Relaxed structures from a DFT study of P substituting for Ti at the (113) twin boundary in C54 TiSi2

They can include metastable forms and reference structures, such as a clean host or a free molecule. Learned potentials proposed many of the starting structures, and made any amorphous part.

A periodic cell (PSi96Ti47), relaxed in r2SCAN with the first 20 atoms held:
144
Lattice="9.5151 0 0 3.6002 7.5218 0 0 0 28.5201" pbc="T T T"
Si 4.846 6.03 0.62
Si 9.604 6.03 0.62
Si 2.332 2.714 0.798
Si 7.089 2.714 0.798
Si 7.17 7.119 0.988
Si 11.927 7.119 0.988
Ti 4.736 3.611 1.325
Ti 9.494 3.611 1.325
Ti 1.089 0.76 1.959
Ti 5.847 0.76 1.959
Si 5.851 3.106 26.731
Si 10.609 3.106 26.731
Si 4.641 5.986 26.879
Si 9.398 5.986 26.879
Ti 3.598 1.864 27.319
Ti 8.355 1.864 27.319
Si 1.187 0.91 28.019
Si 5.945 0.91 28.019
Ti 2.397 4.916 28.019
Ti 7.155 4.916 28.019
Si 2.352 4.866 2.135
Si 7.108 4.866 2.134
Si 3.525 1.891 2.764
Si 8.283 1.892 2.761
Si 4.799 5.921 3.017
Si 9.557 5.92 3.015
Si 5.932 3.071 3.511
Si 10.687 3.072 3.509
Ti 7.147 7.049 3.672
Ti 11.904 7.051 3.671
Ti 3.538 4.156 4.31
Ti 8.295 4.16 4.309
Si 1.137 0.713 4.497
Si 5.893 0.714 4.496
Si 5.938 5.316 5.131
Si 10.694 5.317 5.128
Si 3.587 1.803 5.271
Si 8.341 1.81 5.265
Si 3.609 6.424 5.84
Si 8.367 6.424 5.85
Ti 10.709 2.951 6.05
Ti 5.946 2.947 6.052
Ti 2.364 0.046 6.639
Ti 7.121 0.052 6.629
Si 8.314 4.112 6.848
Si 3.545 4.113 6.856
Si 4.714 1.188 7.432
Si 9.481 1.191 7.408
Si 6.003 5.213 7.629
Si 10.757 5.213 7.625
Si 2.417 2.304 8.178
Si 7.18 2.297 8.175
Ti 3.589 6.363 8.384
Ti 8.366 6.353 8.407
Ti 4.782 3.435 8.98
Ti 9.524 3.465 8.998
Si 5.971 7.508 9.195
Si 10.683 7.512 9.182
Si 2.344 4.619 9.817
Si 7.174 4.605 9.808
Si 9.538 1.106 9.897
Si 4.818 1.049 9.954
Si 4.833 5.699 10.473
Si 9.579 5.732 10.626
Ti 2.389 2.247 10.707
Ti 7.127 2.257 10.704
Ti 11.981 6.821 11.282
Ti 7.179 6.801 11.443
Si 4.759 3.443 11.536
Si 9.551 3.439 11.559
Si 1.167 0.444 11.998
Si 6.015 0.32 12.108
Si 2.498 4.364 12.437
Si 7.149 4.422 12.46
Si 3.792 1.538 12.611
Si 8.473 1.535 12.613
Ti 4.699 5.578 12.973
Ti 1.249 2.526 13.749
Ti 5.989 2.542 13.735
Si 11.949 6.607 13.723
Si 6.341 7.2 13.89
P 8.528 6.017 14.092
Si 10.578 4.89 14.8
Si 8.256 1.493 14.862
Si 3.76 1.611 14.921
Si 5.936 4.846 15.008
Si 5.967 0.375 15.307
Si 1.004 0.432 15.408
Ti 3.531 3.983 15.506
Ti 8.308 3.939 15.565
Ti 11.943 6.737 16.186
Ti 7.272 6.765 16.216
Si 5.99 2.692 16.401
Si 10.739 2.703 16.367
Si 4.792 5.62 17.023
Si 9.612 5.596 17.027
Si 3.516 1.594 17.309
Si 8.288 1.586 17.27
Si 2.38 4.484 17.745
Si 7.156 4.487 17.773
Ti 1.194 0.474 17.949
Ti 5.939 0.474 17.937
Ti 4.789 3.375 18.565
Ti 9.552 3.364 18.553
Si 11.968 6.813 18.748
Si 7.215 6.81 18.769
Si 2.388 2.222 19.396
Si 7.16 2.212 19.387
Si 4.755 5.725 19.525
Si 9.511 5.719 19.531
Si 4.738 1.107 20.111
Si 9.488 1.104 20.106
Ti 2.4 4.581 20.299
Ti 7.156 4.575 20.314
Ti 5.984 7.479 20.897
Ti 10.742 7.477 20.895
Si 4.8 3.418 21.109
Si 9.558 3.42 21.106
Si 3.631 6.326 21.686
Si 8.389 6.327 21.689
Si 2.359 2.316 21.887
Si 7.117 2.314 21.884
Si 5.937 5.217 22.439
Si 10.699 5.213 22.436
Ti 9.525 1.158 22.649
Ti 4.766 1.159 22.651
Ti 3.585 4.073 23.258
Ti 8.342 4.073 23.257
Si 2.418 0.001 23.441
Si 7.175 0 23.438
Si 5.988 2.905 24.066
Si 10.745 2.906 24.066
Si 3.562 6.44 24.203
Si 8.32 6.439 24.204
Si 3.541 1.803 24.782
Si 8.299 1.803 24.78
Ti 5.993 5.254 24.973
Ti 10.751 5.254 24.973
Ti 1.191 0.701 25.585
Ti 5.95 0.7 25.585
Si 3.61 4.062 25.829
Si 8.369 4.062 25.828
Si 7.15 7.057 26.372
Si 11.908 7.057 26.371

A periodic cell (PSi96Ti47), relaxed in r2SCAN with the first 20 atoms held:
144
Lattice="9.5151 0 0 3.6002 7.5218 0 0 0 28.5201" pbc="T T T"
Si 4.846 6.03 0.62
Si 9.604 6.03 0.62
Si 2.332 2.714 0.798
Si 7.089 2.714 0.798
Si 7.17 7.119 0.988
Si 11.927 7.119 0.988
Ti 4.736 3.611 1.325
Ti 9.494 3.611 1.325
Ti 1.089 0.76 1.959
Ti 5.847 0.76 1.959
Si 5.851 3.106 26.731
Si 10.609 3.106 26.731
Si 4.641 5.986 26.879
Si 9.398 5.986 26.879
Ti 3.598 1.864 27.319
Ti 8.355 1.864 27.319
Si 1.187 0.91 28.019
Si 5.945 0.91 28.019
Ti 2.397 4.916 28.019
Ti 7.155 4.916 28.019
Si 2.334 4.872 2.132
Si 7.091 4.873 2.131
Si 3.516 1.911 2.767
Si 8.274 1.91 2.766
Si 4.767 5.935 3.014
Si 9.526 5.935 3.015
Si 5.905 3.091 3.514
Si 10.663 3.091 3.516
Ti 7.111 7.072 3.664
Ti 11.869 7.072 3.666
Ti 3.501 4.186 4.314
Ti 8.258 4.187 4.311
Si 1.092 0.743 4.496
Si 5.848 0.743 4.495
Si 5.892 5.354 5.127
Si 10.648 5.353 5.129
Si 3.527 1.841 5.276
Si 8.285 1.843 5.274
Si 3.547 6.468 5.848
Si 8.304 6.471 5.848
Ti 5.881 2.993 6.051
Ti 10.641 2.991 6.054
Ti 2.294 0.099 6.647
Ti 7.05 0.098 6.644
Si 8.235 4.16 6.849
Si 3.468 4.159 6.856
Si 4.643 1.259 7.436
Si 9.4 1.257 7.431
Si 5.9 5.266 7.616
Si 10.664 5.263 7.621
Si 2.326 2.369 8.203
Si 7.088 2.373 8.186
Ti 3.491 6.429 8.387
Ti 8.254 6.43 8.39
Ti 4.675 3.521 9.003
Ti 9.431 3.525 9.005
Si 2.255 0.061 9.2
Si 6.988 0.07 9.188
Si 2.25 4.684 9.806
Si 7.025 4.685 9.777
Si 9.447 1.164 9.937
Si 4.685 1.159 9.955
Si 4.703 5.782 10.51
Si 9.453 5.795 10.546
Ti 7.008 2.341 10.722
Ti 2.28 2.335 10.753
Ti 11.822 6.905 11.309
Ti 7.054 6.957 11.379
Si 4.647 3.513 11.574
Si 9.391 3.536 11.581
Si 1.078 0.553 12.08
Si 5.819 0.562 12.116
Si 7.045 4.556 12.294
Si 2.323 4.526 12.376
Si 8.371 1.605 12.622
Si 3.567 1.736 12.852
Ti 4.613 5.745 13.03
Ti 9.26 5.743 13.119
Ti 5.998 2.669 13.732
Ti 10.6 2.656 13.73
Si 11.548 6.831 13.738
Si 6.776 7.03 13.87
Si 8.348 1.47 14.898
Si 6.298 4.889 14.865
P 3.873 4.726 15.045
Si 10.744 4.842 14.978
Si 3.565 2.5 15.088
Si 1.26 0.351 15.224
Si 5.891 0.362 15.22
Ti 8.489 3.825 15.705
Ti 12.17 6.658 16.168
Si 1.302 2.57 16.346
Ti 7.389 6.657 16.27
Si 6.189 2.567 16.393
Si 4.964 5.422 17.048
Si 9.747 5.565 17.04
Si 3.697 1.497 17.258
Si 8.405 1.504 17.299
Si 2.607 4.361 17.817
Si 7.269 4.409 17.805
Ti 1.33 0.355 17.908
Ti 6.067 0.392 17.933
Ti 9.705 3.283 18.549
Ti 4.944 3.291 18.62
Si 7.322 6.731 18.795
Si 12.081 6.698 18.757
Si 2.543 2.136 19.364
Si 7.286 2.131 19.406
Si 9.641 5.64 19.54
Si 4.846 5.661 19.572
Si 4.848 1.038 20.115
Si 9.609 1.019 20.093
Ti 7.245 4.512 20.333
Ti 2.501 4.506 20.351
Ti 6.09 7.422 20.918
Ti 10.847 7.418 20.905
Si 4.887 3.359 21.146
Si 9.659 3.351 21.11
Si 3.718 6.284 21.706
Si 8.483 6.277 21.695
Si 2.434 2.261 21.891
Si 7.199 2.251 21.9
Si 6.017 5.173 22.457
Si 10.767 5.173 22.453
Ti 4.832 1.111 22.665
Ti 9.592 1.117 22.661
Ti 3.647 4.037 23.269
Ti 8.411 4.031 23.256
Si 6.071 7.489 23.457
Si 10.833 7.482 23.453
Si 6.043 2.88 24.075
Si 10.804 2.881 24.067
Si 3.607 6.406 24.218
Si 8.366 6.402 24.211
Si 3.584 1.781 24.783
Si 8.344 1.779 24.781
Ti 6.026 5.23 24.991
Ti 10.782 5.23 24.99
Ti 1.227 0.685 25.588
Ti 5.986 0.684 25.587
Si 3.632 4.048 25.835
Si 8.391 4.047 25.83
Si 7.169 7.053 26.373
Si 11.925 7.052 26.379

A periodic cell (PSi96Ti47), relaxed in r2SCAN with the first 20 atoms held:
144
Lattice="9.5151 0 0 3.6002 7.5218 0 0 0 28.5201" pbc="T T T"
Si 4.846 6.03 0.62
Si 9.604 6.03 0.62
Si 2.332 2.714 0.798
Si 7.089 2.714 0.798
Si 7.17 7.119 0.988
Si 11.927 7.119 0.988
Ti 4.736 3.611 1.325
Ti 9.494 3.611 1.325
Ti 1.089 0.76 1.959
Ti 5.847 0.76 1.959
Si 5.851 3.106 26.731
Si 10.609 3.106 26.731
Si 4.641 5.986 26.879
Si 9.398 5.986 26.879
Ti 3.598 1.864 27.319
Ti 8.355 1.864 27.319
Si 1.187 0.91 28.019
Si 5.945 0.91 28.019
Ti 2.397 4.916 28.019
Ti 7.155 4.916 28.019
Si 2.351 4.865 2.127
Si 7.106 4.864 2.131
Si 3.525 1.885 2.756
Si 8.28 1.888 2.756
Si 4.795 5.919 3.011
Si 9.549 5.92 3.009
Si 5.936 3.059 3.507
Si 10.694 3.062 3.496
Ti 7.145 7.043 3.666
Ti 11.902 7.046 3.659
Ti 3.539 4.146 4.288
Ti 8.297 4.147 4.294
Si 1.132 0.709 4.486
Si 5.895 0.701 4.493
Si 5.937 5.294 5.109
Si 10.697 5.304 5.101
Si 3.587 1.797 5.259
Si 8.343 1.794 5.259
Si 3.606 6.412 5.816
Si 8.368 6.404 5.833
Ti 10.702 2.94 6.028
Ti 5.952 2.927 6.054
Ti 2.361 0.026 6.609
Ti 7.122 0.035 6.63
Si 3.553 4.097 6.821
Si 8.295 4.088 6.833
Si 4.723 1.164 7.415
Si 9.483 1.181 7.401
Si 5.996 5.188 7.591
Si 10.743 5.197 7.575
Si 2.428 2.284 8.121
Si 7.187 2.269 8.205
Ti 3.592 6.352 8.348
Ti 8.356 6.333 8.38
Ti 9.54 3.423 8.939
Ti 4.781 3.412 8.952
Si 5.943 7.499 9.138
Si 10.724 7.469 9.198
Si 2.376 4.596 9.705
Si 7.147 4.53 9.756
Si 4.852 1.049 9.923
Si 9.497 1.067 9.932
Si 4.826 5.667 10.421
Si 9.581 5.663 10.516
Ti 2.413 2.229 10.629
Ti 7.196 2.193 10.804
Ti 7.196 6.803 11.272
Si 9.658 3.355 11.428
Ti 11.927 6.781 11.366
Si 4.773 3.379 11.508
Si 1.298 0.397 11.857
Si 2.531 4.307 12.137
Si 5.992 0.393 12.188
Si 7.125 4.473 12.265
Si 3.708 1.486 12.583
Ti 4.787 5.603 12.929
Ti 9.552 5.521 13.056
Si 8.364 2.671 13.236
Si 7.137 6.56 13.714
P 9.55 0.382 13.759
Ti 1.308 2.68 13.776
Ti 5.879 2.672 13.757
Si 12.02 5.827 13.887
Si 9.31 7.52 14.78
Si 3.6 1.55 14.875
Si 5.972 4.896 15.047
Si 10.619 4.828 15.309
Si 7.484 1.308 15.358
Si 1.421 0.53 15.526
Ti 8.332 3.778 15.598
Ti 3.589 3.995 15.572
Ti 7.215 6.803 16.23
Si 5.888 2.814 16.414
Si 10.7 2.677 16.469
Si 4.791 5.644 17.073
Si 9.407 5.599 17.161
Si 3.55 1.625 17.297
Si 8.463 1.45 17.418
Si 2.394 4.5 17.762
Si 7.123 4.473 17.782
Ti 5.96 0.497 17.883
Ti 1.259 0.472 18.046
Ti 4.806 3.37 18.602
Ti 9.542 3.381 18.621
Si 11.937 6.838 18.682
Si 7.226 6.82 18.776
Si 7.18 2.223 19.381
Si 2.418 2.251 19.417
Si 4.745 5.729 19.552
Si 9.537 5.721 19.601
Si 4.774 1.1 20.109
Si 9.476 1.099 20.144
Ti 2.4 4.602 20.308
Ti 7.168 4.583 20.334
Ti 5.989 7.489 20.898
Ti 10.759 7.486 20.915
Si 4.813 3.417 21.133
Si 9.571 3.408 21.149
Si 3.632 6.337 21.704
Si 8.385 6.338 21.716
Si 2.365 2.321 21.904
Si 7.124 2.322 21.895
Si 5.937 5.223 22.448
Si 10.704 5.227 22.451
Ti 4.775 1.166 22.657
Ti 9.53 1.166 22.676
Ti 3.591 4.08 23.27
Ti 8.344 4.083 23.276
Si 2.425 0.005 23.447
Si 7.178 0.007 23.453
Si 5.994 2.91 24.076
Si 10.749 2.914 24.08
Si 3.566 6.444 24.216
Si 8.326 6.447 24.218
Si 3.548 1.805 24.786
Si 8.3 1.807 24.792
Ti 5.997 5.258 24.979
Ti 10.756 5.258 24.982
Ti 1.195 0.704 25.589
Ti 5.951 0.704 25.593
Si 3.612 4.063 25.835
Si 8.369 4.064 25.837
Si 7.149 7.06 26.381
Si 11.908 7.059 26.382

A periodic cell (PSi96Ti47), relaxed in r2SCAN with the first 20 atoms held:
144
Lattice="9.5151 0 0 3.6002 7.5218 0 0 0 28.5201" pbc="T T T"
Si 4.846 6.03 0.62
Si 9.604 6.03 0.62
Si 2.332 2.714 0.798
Si 7.089 2.714 0.798
Si 7.17 7.119 0.988
Si 11.927 7.119 0.988
Ti 4.736 3.611 1.325
Ti 9.494 3.611 1.325
Ti 1.089 0.76 1.959
Ti 5.847 0.76 1.959
Si 5.851 3.106 26.731
Si 10.609 3.106 26.731
Si 4.641 5.986 26.879
Si 9.398 5.986 26.879
Ti 3.598 1.864 27.319
Ti 8.355 1.864 27.319
Si 1.187 0.91 28.019
Si 5.945 0.91 28.019
Ti 2.397 4.916 28.019
Ti 7.155 4.916 28.019
Si 2.339 4.871 2.13
Si 7.099 4.87 2.131
Si 3.52 1.904 2.76
Si 8.278 1.904 2.763
Si 4.777 5.932 3.011
Si 9.536 5.93 3.013
Si 5.914 3.086 3.511
Si 10.672 3.085 3.509
Ti 7.124 7.067 3.665
Ti 11.88 7.065 3.663
Ti 3.515 4.177 4.303
Ti 8.271 4.178 4.308
Si 1.104 0.736 4.493
Si 5.867 0.735 4.492
Si 5.909 5.34 5.118
Si 10.665 5.34 5.121
Si 3.549 1.833 5.266
Si 8.304 1.832 5.265
Si 3.569 6.45 5.835
Si 8.332 6.458 5.838
Ti 10.661 2.977 6.047
Ti 5.91 2.981 6.051
Ti 2.318 0.083 6.632
Ti 7.075 0.085 6.635
Si 3.498 4.144 6.842
Si 8.252 4.153 6.847
Si 4.668 1.246 7.423
Si 9.429 1.23 7.412
Si 5.928 5.246 7.599
Si 10.694 5.245 7.611
Si 2.36 2.348 8.171
Si 7.118 2.347 8.197
Ti 3.533 6.403 8.366
Ti 8.291 6.421 8.382
Ti 4.7 3.507 9.007
Ti 9.455 3.498 8.993
Si 2.289 0.035 9.172
Si 7.042 0.042 9.182
Si 7.09 4.643 9.735
Si 2.287 4.663 9.762
Si 4.777 1.146 9.941
Si 9.484 1.119 9.909
Si 4.724 5.775 10.515
Si 9.476 5.792 10.528
Ti 2.351 2.296 10.707
Ti 7.113 2.302 10.773
Ti 11.858 6.814 11.299
Ti 7.1 6.942 11.335
Si 9.772 3.576 11.469
Si 4.594 3.498 11.575
Si 1.142 0.518 12.02
Si 5.888 0.519 12.137
Si 6.761 4.652 12.145
Si 2.361 4.359 12.545
Si 8.479 1.255 12.728
Si 3.673 1.605 12.695
Ti 4.605 5.716 13.092
Ti 9.341 5.692 13.1
P 8.306 3.508 13.272
Ti 5.968 2.669 13.772
Si 11.714 6.507 13.784
Si 6.825 6.839 13.818
Si 8.134 1.311 14.984
Si 3.811 1.469 14.986
Si 10.796 4.638 15.021
Si 6.06 4.863 15.068
Si 5.965 0.212 15.153
Si 1.211 0.206 15.331
Ti 3.686 3.875 15.64
Ti 8.423 3.784 15.69
Si 1.333 2.559 16.263
Ti 12.091 6.631 16.256
Ti 7.396 6.706 16.259
Si 6.083 2.611 16.431
Si 9.696 5.554 17.044
Si 4.915 5.587 17.051
Si 3.61 1.534 17.346
Si 8.398 1.492 17.33
Si 2.466 4.383 17.798
Si 7.236 4.415 17.822
Ti 1.283 0.414 17.967
Ti 6.04 0.406 17.955
Ti 4.872 3.314 18.59
Ti 9.646 3.286 18.562
Si 7.298 6.746 18.799
Si 12.046 6.727 18.793
Si 2.473 2.164 19.422
Si 7.238 2.158 19.409
Si 9.6 5.652 19.544
Si 4.835 5.669 19.559
Si 9.562 1.045 20.125
Si 4.819 1.052 20.122
Ti 2.477 4.524 20.342
Ti 7.228 4.525 20.345
Ti 6.054 7.434 20.917
Ti 10.811 7.43 20.917
Si 4.866 3.37 21.132
Si 9.624 3.37 21.12
Si 3.696 6.291 21.708
Si 8.456 6.29 21.703
Si 2.413 2.272 21.906
Si 7.173 2.27 21.902
Si 5.992 5.179 22.458
Si 10.749 5.178 22.452
Ti 4.816 1.122 22.668
Ti 9.574 1.124 22.668
Ti 3.631 4.044 23.268
Ti 8.39 4.043 23.265
Si 6.06 7.492 23.458
Si 10.818 7.491 23.457
Si 6.028 2.887 24.075
Si 10.785 2.887 24.077
Si 3.595 6.412 24.219
Si 8.353 6.412 24.216
Si 3.573 1.786 24.785
Si 8.33 1.785 24.785
Ti 6.017 5.235 24.991
Ti 10.774 5.236 24.988
Ti 1.217 0.688 25.59
Ti 5.975 0.688 25.59
Si 3.627 4.051 25.835
Si 8.384 4.051 25.834
Si 7.163 7.054 26.376
Si 11.92 7.053 26.378

A periodic cell (PSi96Ti47), relaxed in r2SCAN with the first 20 atoms held:
144
Lattice="9.5151 0 0 3.6002 7.5218 0 0 0 28.5201" pbc="T T T"
Si 4.846 6.03 0.62
Si 9.604 6.03 0.62
Si 2.332 2.714 0.798
Si 7.089 2.714 0.798
Si 7.17 7.119 0.988
Si 11.927 7.119 0.988
Ti 4.736 3.611 1.325
Ti 9.494 3.611 1.325
Ti 1.089 0.76 1.959
Ti 5.847 0.76 1.959
Si 5.851 3.106 26.731
Si 10.609 3.106 26.731
Si 4.641 5.986 26.879
Si 9.398 5.986 26.879
Ti 3.598 1.864 27.319
Ti 8.355 1.864 27.319
Si 1.187 0.91 28.019
Si 5.945 0.91 28.019
Ti 2.397 4.916 28.019
Ti 7.155 4.916 28.019
Si 2.352 4.867 2.126
Si 7.109 4.865 2.131
Si 3.526 1.888 2.758
Si 8.282 1.894 2.761
Si 4.796 5.924 3.012
Si 9.551 5.925 3.01
Si 5.937 3.063 3.509
Si 10.691 3.07 3.495
Ti 7.15 7.048 3.67
Ti 11.903 7.052 3.657
Ti 3.538 4.149 4.288
Ti 8.298 4.156 4.298
Si 1.137 0.718 4.486
Si 5.899 0.709 4.502
Si 5.944 5.302 5.109
Si 10.699 5.315 5.106
Si 3.593 1.799 5.26
Si 8.345 1.801 5.263
Si 3.603 6.423 5.803
Si 8.373 6.413 5.839
Ti 10.712 2.948 6.023
Ti 5.951 2.941 6.058
Ti 2.352 0.046 6.627
Ti 7.125 0.046 6.657
Si 3.557 4.104 6.823
Si 8.302 4.087 6.843
Si 4.722 1.177 7.422
Si 9.483 1.214 7.414
Si 6.004 5.208 7.588
Si 10.746 5.212 7.577
Si 2.424 2.31 8.149
Si 7.187 2.266 8.205
Ti 3.619 6.367 8.306
Ti 8.385 6.344 8.392
Ti 4.795 3.421 8.939
Ti 9.544 3.44 8.963
Si 2.324 0.017 9.164
Si 10.839 7.434 9.323
Si 2.396 4.621 9.653
Si 7.149 4.565 9.739
Si 9.418 1.024 9.918
Si 4.877 1.056 9.912
Si 4.816 5.683 10.415
Si 9.559 5.691 10.556
Ti 2.369 2.313 10.69
Ti 7.155 2.241 10.803
Ti 7.2 6.835 11.269
Si 4.726 3.432 11.441
Si 9.683 3.42 11.461
Si 1.258 0.402 11.835
Si 5.97 0.409 12.199
Si 6.93 4.537 12.213
Si 3.668 1.457 12.607
Si 2.834 3.993 12.793
Ti 4.664 5.652 12.943
Ti 9.249 5.55 13.134
Si 11.601 6.255 13.129
Si 8.263 2.893 13.21
Si 6.936 6.684 13.727
Ti 10.696 2.533 13.819
Ti 5.795 2.675 13.752
P 9.518 0.277 13.853
Si 3.604 1.473 14.893
Si 5.778 0.007 14.98
Si 10.763 4.819 15.02
Si 5.953 4.897 15.029
Si 7.6 1.439 15.175
Si 1.401 0.49 15.6
Ti 8.355 3.821 15.647
Ti 3.576 3.881 15.61
Ti 12.02 6.732 16.169
Ti 7.25 6.755 16.23
Si 5.922 2.766 16.43
Si 10.714 2.715 16.465
Si 4.809 5.621 17.038
Si 9.58 5.619 17.009
Si 3.532 1.591 17.306
Si 8.396 1.553 17.359
Si 2.411 4.466 17.8
Si 7.152 4.468 17.791
Ti 5.96 0.46 17.904
Ti 1.2 0.459 18.034
Ti 4.792 3.364 18.587
Ti 9.548 3.378 18.606
Si 7.225 6.803 18.781
Si 11.967 6.793 18.761
Si 2.408 2.221 19.419
Si 7.156 2.208 19.383
Si 9.519 5.736 19.534
Si 4.763 5.709 19.562
Si 4.756 1.09 20.105
Si 9.478 1.108 20.147
Ti 2.406 4.579 20.332
Ti 7.168 4.569 20.325
Ti 5.991 7.476 20.909
Ti 10.749 7.476 20.906
Si 4.81 3.407 21.127
Si 9.57 3.417 21.139
Si 3.635 6.326 21.707
Si 8.4 6.324 21.7
Si 2.363 2.309 21.907
Si 7.12 2.312 21.896
Si 5.942 5.213 22.448
Si 10.701 5.217 22.455
Ti 4.772 1.156 22.657
Ti 9.528 1.157 22.672
Ti 3.589 4.07 23.268
Ti 8.344 4.074 23.27
Si 6.024 7.518 23.449
Si 7.179 0.001 23.451
Si 5.991 2.903 24.073
Si 10.748 2.908 24.078
Si 3.566 6.437 24.215
Si 8.323 6.44 24.213
Si 3.546 1.801 24.786
Si 8.299 1.804 24.79
Ti 5.998 5.252 24.981
Ti 10.755 5.254 24.983
Ti 1.193 0.7 25.589
Ti 5.951 0.7 25.59
Si 3.613 4.06 25.834
Si 8.37 4.062 25.835
Si 7.15 7.057 26.379
Si 11.908 7.058 26.378

A periodic cell (PSi96Ti47), relaxed in r2SCAN with the first 20 atoms held:
144
Lattice="9.5151 0 0 3.6002 7.5218 0 0 0 28.5201" pbc="T T T"
Si 4.846 6.03 0.62
Si 9.604 6.03 0.62
Si 2.332 2.714 0.798
Si 7.089 2.714 0.798
Si 7.17 7.119 0.988
Si 11.927 7.119 0.988
Ti 4.736 3.611 1.325
Ti 9.494 3.611 1.325
Ti 1.089 0.76 1.959
Ti 5.847 0.76 1.959
Si 5.851 3.106 26.731
Si 10.609 3.106 26.731
Si 4.641 5.986 26.879
Si 9.398 5.986 26.879
Ti 3.598 1.864 27.319
Ti 8.355 1.864 27.319
Si 1.187 0.91 28.019
Si 5.945 0.91 28.019
Ti 2.397 4.916 28.019
Ti 7.155 4.916 28.019
Si 2.353 4.869 2.129
Si 7.106 4.864 2.137
Si 3.524 1.884 2.755
Si 8.281 1.893 2.756
Si 4.799 5.92 3.013
Si 9.548 5.92 3.007
Si 5.937 3.063 3.51
Si 10.693 3.068 3.491
Ti 7.146 7.044 3.677
Ti 11.901 7.053 3.66
Ti 3.54 4.151 4.296
Ti 8.297 4.153 4.307
Si 1.133 0.715 4.495
Si 5.889 0.704 4.497
Si 5.931 5.298 5.127
Si 10.698 5.32 5.097
Si 3.594 1.788 5.256
Si 8.335 1.801 5.255
Si 3.606 6.418 5.818
Si 8.371 6.405 5.849
Ti 10.688 2.958 6.011
Ti 5.941 2.93 6.057
Ti 2.357 0.019 6.647
Ti 7.124 0.043 6.632
Si 3.551 4.126 6.83
Si 8.296 4.095 6.851
Si 4.734 1.162 7.447
Si 9.469 1.198 7.398
Si 6.002 5.158 7.626
Si 10.742 5.197 7.577
Si 2.506 2.193 7.952
Si 7.176 2.293 8.189
Ti 8.353 6.329 8.409
Ti 3.61 6.367 8.363
Ti 4.739 3.398 8.999
Ti 9.534 3.426 9.008
Si 5.943 7.331 9.162
Si 10.689 7.512 9.201
Si 7.112 4.581 9.811
Si 11.806 4.807 9.751
Si 9.423 1.005 9.939
Si 4.908 0.989 9.999
P 2.266 2.641 10.097
Si 4.759 5.648 10.544
Si 9.583 5.695 10.544
Ti 7.126 2.219 10.749
Ti 11.924 6.731 11.386
Ti 7.155 6.784 11.351
Si 4.905 3.436 11.605
Si 9.325 3.464 11.635
Si 1.23 0.429 12.103
Si 5.903 0.474 12.243
Si 3.239 1.793 12.284
Si 7.259 4.406 12.516
Si 8.517 1.444 12.628
Si 2.625 4.374 12.875
Ti 4.82 5.629 13.064
Ti 9.582 5.613 13.057
Ti 5.945 2.638 13.827
Ti 10.653 2.59 13.816
Si 7.269 6.561 13.795
Si 11.993 6.642 13.842
Si 3.56 1.5 14.713
Si 8.265 1.525 14.897
Si 6.016 4.839 15.116
Si 10.794 4.82 15.116
Si 5.926 0.413 15.215
Si 1.196 0.42 15.296
Ti 3.623 3.91 15.589
Ti 8.376 3.945 15.585
Ti 7.246 6.794 16.242
Ti 11.982 6.798 16.279
Si 5.997 2.673 16.422
Si 10.756 2.669 16.426
Si 4.8 5.651 17.042
Si 9.566 5.642 17.062
Si 3.535 1.643 17.19
Si 8.308 1.621 17.298
Si 2.409 4.471 17.78
Si 7.17 4.466 17.783
Ti 5.953 0.487 17.934
Ti 1.203 0.485 17.952
Ti 4.804 3.372 18.58
Ti 9.568 3.379 18.589
Si 7.21 6.83 18.764
Si 11.971 6.823 18.789
Si 2.44 2.211 19.38
Si 7.167 2.217 19.403
Si 4.773 5.718 19.544
Si 9.527 5.724 19.553
Si 4.744 1.108 20.11
Si 9.507 1.111 20.122
Ti 2.411 4.575 20.323
Ti 7.166 4.582 20.322
Ti 5.993 7.479 20.903
Ti 10.75 7.483 20.913
Si 4.809 3.418 21.122
Si 9.566 3.42 21.126
Si 3.639 6.33 21.697
Si 8.394 6.332 21.697
Si 2.366 2.316 21.884
Si 7.126 2.317 21.896
Si 5.945 5.216 22.448
Si 10.704 5.217 22.448
Ti 4.775 1.16 22.657
Ti 9.532 1.159 22.661
Ti 3.589 4.074 23.265
Ti 8.348 4.076 23.267
Si 2.424 0.001 23.446
Si 7.182 0.001 23.45
Si 5.992 2.908 24.073
Si 10.753 2.907 24.072
Si 3.568 6.44 24.211
Si 8.326 6.441 24.211
Si 3.546 1.803 24.784
Si 8.303 1.803 24.786
Ti 5.998 5.255 24.98
Ti 10.756 5.254 24.979
Ti 1.195 0.701 25.588
Ti 5.954 0.701 25.589
Si 3.612 4.061 25.832
Si 8.37 4.062 25.833
Si 7.152 7.059 26.375
Si 11.91 7.058 26.377
